Relaxed structures from a DFT study of P on N's site at the threading edge (a-type) dislocation in GaN (P63mc)

They can include metastable forms and reference structures, such as a clean host or a free molecule. Learned potentials proposed many of the starting structures, and made any amorphous part.

The defect in the dipole's cell (Ga340N339P, charge -1), relaxed in r2SCAN:
680
Lattice="27.1054 0 -0.0001 1.511 27.6512 -0.0001 0 0 10.3674" pbc="T T T"
Ga 16.184 1.619 0
Ga 19.521 1.554 -0.001
Ga 12.809 1.784 0.001
Ga 26.248 1.754 -0.001
Ga 2.555 1.937 -0.001
Ga 9.42 1.954 0.001
Ga 17.881 4.292 0
Ga 21.162 4.277 -0.001
Ga 4.121 4.734 0.001
Ga 7.864 4.756 0.002
Ga 19.523 7.009 0.001
Ga 22.721 7.029 0
Ga 16.333 7.073 0.001
Ga 10.042 7.406 -0.001
Ga 17.974 9.801 0.006
Ga 21.077 9.765 0.005
Ga 24.17 9.84 0.004
Ga 14.909 9.941 0.006
Ga 27.199 10.038 0.003
Ga 11.897 10.134 0.005
Ga 8.97 10.419 0
Ga 19.522 12.531 0.008
Ga 22.59 12.547 0.005
Ga 16.493 12.681 0.008
Ga 25.598 12.753 0.001
Ga 13.503 12.899 0.006
Ga 1.45 13.053 0
Ga 10.529 13.127 0.005
Ga 4.456 13.265 0.002
Ga 7.517 13.288 0.004
Ga 21.057 15.221 0
Ga 18.04 15.389 0.008
Ga 15.081 15.668 0.009
Ga 12.082 15.867 0.009
Ga 2.904 15.972 0.003
Ga 9.05 16.017 0.007
Ga 5.974 16.056 0.005
Ga 16.739 18.426 0.011
Ga 13.698 18.61 0.012
Ga 1.291 18.683 0.002
Ga 4.388 18.797 0.004
Ga 7.511 18.818 0.006
Ga 10.624 18.75 0.009
Ga 15.523 21.308 0.008
Ga 2.678 21.494 -0.001
Ga 9.115 21.547 0.004
Ga 12.322 21.456 0.006
Ga 5.9 21.562 0.002
Ga 21.017 23.707 0.008
Ga 24.557 23.923 -0.001
Ga 17.472 23.976 0.007
Ga 14.122 24.096 0.005
Ga 4.201 24.248 -0.001
Ga 10.8 24.236 0.002
Ga 7.505 24.29 0.001
Ga 19.339 26.503 0
Ga 15.917 26.694 0.005
Ga 26.143 26.668 0
Ga 2.445 26.846 0
Ga 12.542 26.851 0.002
Ga 5.834 26.998 -0.001
Ga 9.171 26.999 0
Ga 19.626 17.961 0.062
Ga 18.651 21.295 0.081
N 21.079 9.773 1.949
N 24.174 9.851 1.947
N 27.213 10.051 1.945
N 3.037 10.376 1.927
N 8.944 10.423 1.929
N 5.989 10.652 1.904
N 19.527 12.55 1.943
N 22.579 12.569 1.939
N 16.502 12.696 1.949
N 25.586 12.769 1.94
N 1.439 13.065 1.939
N 10.535 13.139 1.944
N 4.441 13.294 1.933
N 7.529 13.317 1.935
N 21.043 15.27 1.919
N 18.041 15.408 1.94
N 24.028 15.463 1.93
N 26.98 15.779 1.939
N 2.891 15.989 1.941
N 9.06 16.034 1.946
N 5.973 16.07 1.944
N 22.487 18.111 1.9
N 16.69 18.439 1.948
N 25.372 18.491 1.932
N 1.293 18.694 1.943
N 4.389 18.802 1.947
N 23.478 21.165 1.929
N 26.596 21.341 1.948
N 19.52 1.532 1.965
N 16.188 1.593 1.966
N 22.857 1.574 1.964
N 26.25 1.726 1.963
N 12.809 1.757 1.966
N 2.559 1.912 1.966
N 9.417 1.933 1.968
N 5.992 2.092 1.974
N 17.881 4.279 1.961
N 21.164 4.263 1.961
N 24.472 4.334 1.961
N 14.584 4.376 1.963
N 0.729 4.495 1.963
N 11.239 4.543 1.966
N 4.166 4.71 1.972
N 7.817 4.733 1.974
N 19.524 7.007 1.957
N 22.734 7.027 1.956
N 16.322 7.074 1.958
N 25.956 7.141 1.956
N 13.12 7.216 1.959
N 2.093 7.361 1.954
N 9.892 7.42 1.956
N 5.212 7.799 1.954
N 6.781 7.811 1.955
N 17.978 9.811 1.951
N 14.906 9.953 1.953
N 11.879 10.15 1.95
N 13.511 12.918 1.951
N 15.085 15.685 1.954
N 12.089 15.883 1.951
N 19.56 18.048 1.969
N 13.681 18.625 1.955
N 7.513 18.823 1.95
N 10.622 18.76 1.952
N 18.534 21.186 2.005
N 15.467 21.308 1.958
N 2.689 21.485 1.952
N 9.111 21.541 1.957
N 12.304 21.454 1.958
N 5.903 21.554 1.955
N 21.024 23.637 1.98
N 17.487 23.909 1.973
N 24.565 23.898 1.964
N 14.122 24.073 1.966
N 27.963 24.083 1.959
N 4.202 24.226 1.96
N 10.801 24.217 1.963
N 7.506 24.273 1.962
N 19.344 26.464 1.971
N 22.715 26.46 1.97
N 26.143 26.636 1.964
N 15.925 26.653 1.968
N 2.444 26.816 1.963
N 12.545 26.824 1.966
N 5.83 26.971 1.966
N 9.175 26.974 1.967
Ga 19.893 19.922 2.426
Ga 22.136 19.943 2.469
Ga 17.847 0.676 2.592
Ga 21.192 0.671 2.591
Ga 14.463 0.84 2.595
Ga 24.586 0.823 2.592
Ga 0.889 1.002 2.593
Ga 11.078 1.013 2.595
Ga 4.307 1.175 2.591
Ga 7.676 1.179 2.592
Ga 16.215 3.44 2.593
Ga 19.52 3.379 2.593
Ga 22.831 3.419 2.592
Ga 12.876 3.596 2.594
Ga 26.186 3.563 2.592
Ga 2.483 3.752 2.596
Ga 9.495 3.775 2.598
Ga 5.994 3.97 2.598
Ga 17.908 6.12 2.595
Ga 21.135 6.103 2.594
Ga 14.684 6.217 2.595
Ga 24.375 6.172 2.593
Ga 0.53 6.329 2.592
Ga 11.447 6.381 2.594
Ga 3.819 6.53 2.593
Ga 8.175 6.556 2.596
Ga 19.52 8.843 2.598
Ga 16.401 8.913 2.6
Ga 22.652 8.862 2.597
Ga 25.761 8.974 2.598
Ga 13.322 9.057 2.6
Ga 1.703 9.183 2.598
Ga 10.292 9.25 2.6
Ga 4.613 9.553 2.593
Ga 7.38 9.572 2.593
Ga 17.979 11.641 2.601
Ga 21.06 11.6 2.597
Ga 24.138 11.681 2.596
Ga 14.943 11.794 2.601
Ga 27.157 11.891 2.594
Ga 11.947 12 2.598
Ga 3.011 12.196 2.594
Ga 8.975 12.243 2.597
Ga 5.991 12.407 2.596
Ga 19.513 14.366 2.597
Ga 22.583 14.384 2.593
Ga 16.493 14.526 2.602
Ga 25.59 14.601 2.59
Ga 13.524 14.767 2.599
Ga 1.444 14.896 2.593
Ga 10.531 14.971 2.599
Ga 4.451 15.098 2.597
Ga 7.51 15.121 2.598
Ga 21.05 17.062 2.584
Ga 18.029 17.22 2.613
Ga 24.022 17.284 2.581
Ga 15.125 17.534 2.601
Ga 26.946 17.616 2.59
Ga 12.113 17.721 2.6
Ga 2.868 17.812 2.594
Ga 5.956 17.891 2.596
Ga 9.053 17.858 2.598
Ga 16.944 20.261 2.616
Ga 25.098 20.309 2.585
Ga 1.13 20.519 2.588
Ga 13.842 20.459 2.598
Ga 4.314 20.63 2.591
Ga 10.685 20.592 2.595
Ga 7.505 20.653 2.594
Ga 19.141 22.949 2.613
Ga 22.909 22.93 2.582
Ga 15.747 23.131 2.592
Ga 26.324 23.158 2.583
Ga 2.567 23.315 2.587
Ga 12.424 23.287 2.593
Ga 5.866 23.388 2.591
Ga 9.141 23.377 2.592
Ga 21.029 25.546 2.589
Ga 17.585 25.739 2.598
Ga 24.473 25.73 2.59
Ga 14.195 25.908 2.595
Ga 27.888 25.914 2.59
Ga 4.168 26.066 2.59
Ga 7.504 26.117 2.591
Ga 10.83 26.06 2.593
N 17.912 6.127 4.548
N 21.129 6.112 4.547
N 14.709 6.22 4.547
N 24.35 6.18 4.545
N 0.449 6.323 4.542
N 11.533 6.37 4.544
N 3.563 6.492 4.523
N 8.438 6.516 4.524
N 19.517 8.84 4.542
N 16.403 8.905 4.543
N 22.646 8.859 4.54
N 13.341 9.044 4.542
N 25.745 8.965 4.537
N 1.665 9.166 4.533
N 10.334 9.228 4.537
N 4.542 9.54 4.504
N 7.455 9.559 4.506
N 17.969 11.627 4.539
N 21.059 11.589 4.536
N 24.146 11.667 4.534
N 14.937 11.78 4.542
N 27.163 11.877 4.534
N 11.944 11.981 4.542
N 3.008 12.191 4.526
N 8.982 12.237 4.529
N 5.993 12.372 4.516
N 19.501 14.341 4.529
N 22.595 14.36 4.523
N 16.49 14.52 4.541
N 25.598 14.591 4.528
N 13.518 14.747 4.544
N 1.451 14.885 4.532
N 10.525 14.959 4.539
N 4.458 15.081 4.531
N 7.504 15.104 4.533
N 21.052 16.993 4.492
N 18.063 17.228 4.533
N 24.001 17.282 4.509
N 15.145 17.518 4.548
N 26.93 17.605 4.532
N 12.119 17.709 4.547
N 2.864 17.803 4.537
N 9.051 17.848 4.543
N 5.953 17.884 4.54
N 20.238 19.851 4.511
N 21.814 19.861 4.511
N 24.95 20.297 4.537
N 28.189 20.517 4.544
N 4.3 20.632 4.546
N 7.504 20.654 4.548
N 17.843 0.701 4.56
N 21.195 0.698 4.558
N 14.465 0.861 4.558
N 24.585 0.852 4.555
N 0.887 1.031 4.556
N 11.08 1.035 4.559
N 4.311 1.207 4.561
N 7.673 1.209 4.563
N 19.519 3.397 4.554
N 22.828 3.441 4.553
N 16.216 3.458 4.554
N 12.886 3.611 4.555
N 26.177 3.584 4.553
N 2.469 3.768 4.56
N 9.511 3.786 4.562
N 5.995 4.032 4.574
N 17.108 20.242 4.559
N 13.895 20.452 4.557
N 10.699 20.59 4.551
N 19.2 22.963 4.571
N 22.862 22.958 4.554
N 15.772 23.132 4.561
N 26.303 23.169 4.551
N 2.559 23.329 4.551
N 12.432 23.296 4.557
N 5.863 23.401 4.552
N 9.142 23.387 4.554
N 21.03 25.58 4.567
N 17.593 25.753 4.564
N 24.469 25.755 4.557
N 14.199 25.925 4.559
N 27.885 25.94 4.554
N 4.17 26.092 4.556
N 7.504 26.136 4.556
N 10.828 26.081 4.558
Ga 4.886 7.714 5.088
Ga 7.112 7.732 5.09
Ga 19.648 18.078 5.138
Ga 18.836 21.125 5.14
Ga 16.186 1.615 5.184
Ga 19.52 1.552 5.183
Ga 22.859 1.6 5.183
Ga 12.813 1.776 5.185
Ga 26.247 1.753 5.183
Ga 2.555 1.936 5.183
Ga 9.422 1.952 5.184
Ga 5.993 2.125 5.181
Ga 17.881 4.291 5.183
Ga 21.162 4.277 5.183
Ga 24.465 4.35 5.181
Ga 14.59 4.387 5.182
Ga 0.71 4.506 5.178
Ga 11.259 4.55 5.179
Ga 4.121 4.734 5.184
Ga 7.864 4.755 5.186
Ga 19.523 7.01 5.185
Ga 22.721 7.03 5.184
Ga 16.334 7.074 5.185
Ga 25.912 7.141 5.181
Ga 13.166 7.211 5.183
Ga 1.947 7.35 5.181
Ga 10.042 7.405 5.183
Ga 17.975 9.803 5.19
Ga 21.076 9.767 5.189
Ga 24.169 9.844 5.188
Ga 14.911 9.943 5.19
Ga 27.198 10.041 5.186
Ga 11.897 10.134 5.189
Ga 3.014 10.374 5.182
Ga 8.97 10.419 5.184
Ga 5.992 10.575 5.171
Ga 19.521 12.537 5.191
Ga 22.585 12.556 5.188
Ga 16.497 12.688 5.192
Ga 25.593 12.76 5.184
Ga 13.503 12.899 5.191
Ga 1.448 13.055 5.184
Ga 10.529 13.127 5.189
Ga 4.455 13.266 5.186
Ga 7.517 13.288 5.187
Ga 21.043 15.243 5.19
Ga 18.052 15.411 5.198
Ga 24.024 15.461 5.18
Ga 15.081 15.667 5.193
Ga 26.986 15.765 5.183
Ga 12.083 15.866 5.193
Ga 2.9 15.973 5.187
Ga 9.05 16.017 5.191
Ga 5.973 16.057 5.189
Ga 22.42 18.104 5.166
Ga 16.73 18.416 5.21
Ga 25.335 18.474 5.183
Ga 13.7 18.609 5.196
Ga 1.277 18.683 5.186
Ga 4.382 18.797 5.188
Ga 7.509 18.818 5.19
Ga 10.624 18.75 5.193
Ga 23.221 21.135 5.159
Ga 15.565 21.293 5.196
Ga 26.51 21.335 5.176
Ga 2.661 21.491 5.182
Ga 9.116 21.546 5.188
Ga 12.333 21.453 5.19
Ga 5.895 21.561 5.185
Ga 21.03 23.701 5.196
Ga 17.512 23.91 5.195
Ga 24.548 23.914 5.185
Ga 14.135 24.085 5.187
Ga 27.952 24.102 5.182
Ga 4.199 24.246 5.183
Ga 10.803 24.233 5.186
Ga 7.505 24.289 5.185
Ga 19.342 26.495 5.185
Ga 22.719 26.493 5.183
Ga 15.93 26.673 5.187
Ga 26.14 26.665 5.184
Ga 2.443 26.844 5.183
Ga 12.547 26.846 5.186
Ga 5.833 26.997 5.183
Ga 9.172 26.997 5.184
N 19.583 18.084 7.046
N 19.52 1.532 7.148
N 22.857 1.574 7.148
N 26.251 1.727 7.147
N 12.81 1.756 7.149
N 2.559 1.912 7.15
N 17.881 4.28 7.145
N 21.164 4.264 7.144
N 24.472 4.334 7.145
N 14.584 4.376 7.147
N 0.729 4.495 7.147
N 11.239 4.543 7.149
N 19.524 7.008 7.14
N 22.734 7.027 7.139
N 16.323 7.075 7.142
N 25.956 7.141 7.139
N 13.12 7.217 7.143
N 2.093 7.361 7.137
N 9.892 7.421 7.14
N 5.213 7.799 7.138
N 6.781 7.811 7.139
N 17.978 9.813 7.135
N 21.079 9.774 7.132
N 24.173 9.852 7.13
N 14.907 9.956 7.136
N 27.214 10.05 7.128
N 11.879 10.151 7.134
N 3.037 10.376 7.11
N 8.944 10.423 7.112
N 5.99 10.652 7.088
N 19.528 12.553 7.126
N 22.578 12.572 7.122
N 16.505 12.702 7.132
N 25.587 12.768 7.123
N 13.512 12.92 7.136
N 1.44 13.065 7.122
N 10.535 13.14 7.128
N 4.441 13.294 7.117
N 7.529 13.317 7.118
N 21.043 15.279 7.109
N 18.051 15.424 7.129
N 24.031 15.46 7.111
N 15.088 15.689 7.138
N 26.981 15.778 7.123
N 12.091 15.883 7.134
N 2.892 15.989 7.125
N 9.061 16.034 7.13
N 5.974 16.07 7.127
N 22.499 18.102 7.079
N 16.701 18.448 7.148
N 25.377 18.492 7.118
N 13.688 18.624 7.138
N 1.296 18.694 7.125
N 4.39 18.802 7.131
N 7.515 18.823 7.134
N 10.626 18.76 7.136
N 18.575 21.18 7.063
N 23.5 21.178 7.087
N 15.485 21.307 7.145
N 26.604 21.345 7.123
N 2.692 21.486 7.133
N 9.114 21.541 7.14
N 12.311 21.452 7.142
N 5.904 21.554 7.138
N 24.567 23.901 7.149
N 14.122 24.072 7.148
N 27.965 24.084 7.142
N 4.203 24.226 7.143
N 10.802 24.217 7.147
N 7.506 24.273 7.145
N 26.144 26.637 7.147
N 15.926 26.651 7.149
N 2.445 26.816 7.146
N 12.545 26.824 7.149
N 5.831 26.971 7.149
N 16.188 1.592 7.15
N 9.417 1.933 7.152
N 5.992 2.092 7.157
N 4.166 4.71 7.156
N 7.817 4.733 7.157
N 21.029 23.634 7.174
N 17.488 23.902 7.154
N 19.345 26.463 7.156
N 22.715 26.46 7.154
N 9.176 26.974 7.151
Ga 19.912 19.936 7.538
Ga 22.177 19.938 7.603
Ga 17.848 0.676 7.776
Ga 21.192 0.67 7.775
Ga 14.463 0.839 7.777
Ga 24.586 0.824 7.775
Ga 0.889 1.002 7.776
Ga 11.078 1.013 7.778
Ga 4.307 1.175 7.774
Ga 7.676 1.179 7.775
Ga 16.215 3.44 7.777
Ga 19.52 3.379 7.777
Ga 22.83 3.42 7.776
Ga 12.876 3.596 7.777
Ga 26.186 3.563 7.776
Ga 2.483 3.752 7.78
Ga 9.495 3.775 7.781
Ga 5.994 3.97 7.781
Ga 17.908 6.121 7.779
Ga 21.135 6.103 7.778
Ga 14.684 6.218 7.778
Ga 24.375 6.172 7.777
Ga 0.53 6.329 7.776
Ga 11.447 6.382 7.777
Ga 3.819 6.53 7.777
Ga 8.175 6.556 7.779
Ga 19.52 8.844 7.782
Ga 16.401 8.914 7.783
Ga 22.652 8.862 7.781
Ga 25.761 8.975 7.781
Ga 13.323 9.058 7.784
Ga 1.703 9.183 7.782
Ga 10.292 9.25 7.784
Ga 4.613 9.553 7.776
Ga 7.38 9.572 7.776
Ga 17.98 11.643 7.784
Ga 21.061 11.601 7.78
Ga 24.137 11.682 7.779
Ga 14.945 11.797 7.784
Ga 27.158 11.89 7.777
Ga 11.948 12.001 7.782
Ga 3.012 12.195 7.778
Ga 8.976 12.243 7.78
Ga 5.991 12.407 7.779
Ga 19.515 14.369 7.78
Ga 22.584 14.388 7.774
Ga 16.5 14.536 7.783
Ga 25.592 14.598 7.773
Ga 13.528 14.769 7.783
Ga 1.445 14.895 7.776
Ga 10.533 14.971 7.782
Ga 4.452 15.098 7.78
Ga 7.511 15.121 7.782
Ga 21.039 17.083 7.753
Ga 18.072 17.251 7.775
Ga 24.03 17.278 7.763
Ga 15.136 17.538 7.789
Ga 26.951 17.615 7.773
Ga 12.118 17.722 7.783
Ga 2.871 17.812 7.778
Ga 5.958 17.891 7.78
Ga 9.056 17.858 7.782
Ga 16.993 20.283 7.777
Ga 25.113 20.313 7.76
Ga 1.135 20.52 7.767
Ga 13.853 20.459 7.776
Ga 4.317 20.631 7.774
Ga 10.689 20.592 7.778
Ga 7.507 20.653 7.777
Ga 19.131 22.928 7.777
Ga 22.917 22.927 7.774
Ga 15.745 23.133 7.774
Ga 26.328 23.159 7.766
Ga 2.568 23.315 7.77
Ga 12.424 23.287 7.775
Ga 5.866 23.388 7.774
Ga 9.141 23.377 7.775
Ga 21.03 25.543 7.774
Ga 17.585 25.738 7.774
Ga 24.474 25.732 7.772
Ga 14.195 25.908 7.776
Ga 27.889 25.915 7.773
Ga 4.169 26.067 7.774
Ga 7.504 26.117 7.775
Ga 10.831 26.06 7.776
N 17.845 0.707 9.743
N 21.196 0.7 9.742
N 14.458 0.876 9.74
N 24.586 0.854 9.739
N 0.887 1.032 9.74
N 11.078 1.039 9.742
N 4.312 1.208 9.745
N 7.672 1.21 9.746
N 19.519 3.398 9.737
N 22.829 3.442 9.737
N 16.216 3.461 9.738
N 12.883 3.616 9.738
N 26.177 3.585 9.736
N 2.469 3.768 9.744
N 9.51 3.788 9.745
N 17.912 6.128 9.732
N 21.129 6.112 9.731
N 14.709 6.221 9.731
N 24.35 6.179 9.729
N 0.45 6.322 9.725
N 11.532 6.372 9.727
N 3.563 6.492 9.706
N 8.438 6.516 9.708
N 19.517 8.839 9.726
N 16.403 8.905 9.727
N 22.646 8.857 9.724
N 13.34 9.043 9.725
N 25.747 8.963 9.721
N 1.667 9.164 9.717
N 10.334 9.229 9.721
N 4.542 9.54 9.688
N 7.456 9.559 9.689
N 17.968 11.625 9.723
N 21.061 11.586 9.72
N 24.15 11.661 9.717
N 14.934 11.777 9.725
N 27.168 11.873 9.717
N 11.944 11.981 9.725
N 3.01 12.19 9.709
N 8.982 12.237 9.713
N 5.994 12.372 9.699
N 19.503 14.335 9.712
N 22.61 14.346 9.705
N 16.48 14.509 9.721
N 25.611 14.58 9.711
N 13.518 14.749 9.728
N 1.457 14.882 9.715
N 10.525 14.959 9.723
N 4.461 15.08 9.714
N 7.505 15.103 9.717
N 21.072 16.976 9.676
N 18.057 17.204 9.707
N 24.041 17.258 9.691
N 15.147 17.523 9.733
N 26.951 17.6 9.715
N 12.119 17.709 9.73
N 2.873 17.801 9.72
N 9.052 17.847 9.726
N 5.957 17.883 9.723
N 22.101 19.858 9.68
N 17.077 20.281 9.742
N 25.045 20.303 9.716
N 13.877 20.454 9.736
N 28.22 20.517 9.725
N 4.31 20.632 9.729
N 10.694 20.59 9.734
N 7.505 20.654 9.731
N 22.882 22.948 9.746
N 15.752 23.15 9.746
N 19.124 23.054 9.748
N 26.316 23.174 9.736
N 2.565 23.332 9.734
N 12.425 23.299 9.74
N 5.865 23.402 9.735
N 9.14 23.388 9.737
N 17.574 25.799 9.74
N 24.472 25.761 9.74
N 14.192 25.935 9.742
N 27.888 25.944 9.737
N 4.172 26.094 9.739
N 7.503 26.137 9.739
N 10.826 26.083 9.742
N 5.994 4.032 9.757
P 20.367 19.984 9.794
N 21.031 25.584 9.751
Ga 4.886 7.714 10.272
Ga 7.112 7.733 10.274
Ga 22.86 1.601 10.366
Ga 5.993 2.126 10.365
Ga 24.466 4.349 10.365
Ga 14.589 4.388 10.365
Ga 0.711 4.506 10.362
Ga 11.258 4.552 10.363
Ga 25.913 7.14 10.365
Ga 13.165 7.211 10.366
Ga 1.948 7.349 10.365
Ga 3.015 10.373 10.365
Ga 5.992 10.575 10.355
Ga 24.041 15.444 10.366
Ga 26.993 15.762 10.366
Ga 22.469 18.063 10.36
Ga 25.362 18.473 10.363
Ga 23.367 21.144 10.357
Ga 26.56 21.342 10.364
Ga 27.958 24.108 10.365
Ga 22.72 26.495 10.366
